Relaxed surfaces of Ga4Se3S (P2/m)

Miller indices refer to the conventional cell with roughly a = 14.2 Å, b = 3.7 Å, c = 8.6 Å, beta = 124.5°. A slab's termination, or an adsorbate's site, needn't be the most stable one. Unless it was free, the lattice is the bulk crystal's, which may come from another functional.

A (001) slab (16 Ga, 4 S and 12 Se atoms), relaxed in r2SCAN+rVV10:
32
Lattice="3.7105 0 0 0 14.2005 0 0 0 26.26" pbc="T T F"
Se 1.855 3.92 6.993
S 0 7.049 6.987
Se 1.855 10.398 7.561
Se 0 0.514 7.731
Ga 1.855 7.995 8.063
Ga 0 5.023 8.177
Ga 1.855 1.957 8.424
Ga 0 10.964 9.084
Ga 0 13.282 9.779
Ga 1.855 8.099 10.448
Ga 0 5.002 10.663
Ga 1.855 2.052 10.816
Se 0 9.544 11.136
Se 1.855 13.847 11.305
Se 1.855 6.111 11.841
S 0 2.996 11.893
Se 1.855 8.904 14.419
S 0 12.019 14.367
Se 1.855 1.169 14.955
Se 0 5.471 15.124
Ga 1.855 12.963 15.444
Ga 0 10.014 15.597
Ga 1.855 6.916 15.812
Ga 0 1.733 16.481
Ga 0 4.051 17.176
Ga 1.855 13.058 17.836
Ga 0 9.992 18.083
Ga 1.855 7.02 18.197
Se 0 0.301 18.529
Se 1.855 4.617 18.699
S 0 7.966 19.273
Se 1.855 11.095 19.267
